Relaxed point defects in Ta3Si (P42/n)

Each is one defect in a periodic cell, named by the atoms that it adds and removes. Nearby atoms may have rearranged, and its site needn't be the most stable one. Unless it was free, the lattice is the bulk crystal's, which may come from another functional.

One Si vacancy (Si15Ta48), relaxed in r2SCAN:
63
Lattice="0 0 10.3873 0 -10.1682 -5.1936 10.1682 0 5.1936" pbc="T T T"
Ta 2.59 -9.056 -2.669
Ta 5.451 -9.536 -1.232
Si 2.842 -9.714 -0.156
Si 2.21 -5.56 -0.184
Ta 1.025 -7.849 0.099
Ta 4.011 -7.431 0.12
Ta 3.41 -3.559 1.126
Ta 0.366 -4.448 1.205
Ta 1.657 -1.504 1.164
Ta 9.545 -9.765 1.425
Ta 5.719 -5.451 1.369
Ta 6.608 -8.497 1.456
Ta 8.682 -6.768 1.481
Si 5.536 -2.841 2.431
Ta 2.733 -9.116 2.468
Ta 2.345 -6.14 2.461
Ta 7.81 -4.022 2.723
Si 0.469 -7.938 2.769
Si 4.629 -7.314 2.758
Ta 1.528 -3.423 3.723
Ta 3.557 -1.652 3.718
Ta 4.446 -4.713 3.818
Ta 9.806 -5.729 3.933
Ta 0.634 -0.435 3.851
Ta 5.456 -9.525 3.972
Ta 8.643 -8.595 3.984
Ta 6.781 -6.629 4.047
Si 2.224 -5.542 5.027
Si 2.832 -9.702 5.052
Ta 6.145 -2.728 5.067
Ta 9.109 -2.35 5.065
Ta 4.019 -7.433 5.326
Si 7.942 -4.635 5.342
Ta 1.037 -7.802 5.368
Si 7.335 -0.447 5.35
Ta 3.413 -3.579 6.335
Ta 1.672 -1.531 6.342
Ta 0.362 -4.458 6.423
Ta 4.717 -0.639 6.416
Ta 9.547 -9.798 6.575
Ta 5.726 -5.469 6.565
Ta 6.622 -8.483 6.651
Ta 8.666 -6.747 6.652
Ta 2.339 -6.173 7.646
Si 5.537 -2.851 7.635
Si 9.702 -2.257 7.628
Ta 7.807 -4.036 7.915
Ta 7.443 -1.053 7.909
Si 4.615 -7.342 7.951
Ta 1.527 -3.409 8.923
Ta 3.562 -1.659 8.936
Ta 4.434 -4.722 9.013
Ta 0.626 -0.367 9.029
Ta 6.749 -6.608 9.25
Ta 9.808 -5.719 9.162
Ta 8.507 -8.641 9.262
Ta 6.15 -2.715 10.265
Ta 9.1 -2.361 10.259
Si 7.353 -0.415 10.514
Si 7.939 -4.642 10.554
Ta 4.705 -0.599 11.631
Si 9.711 -2.236 12.825
Ta 7.44 -1.048 13.086
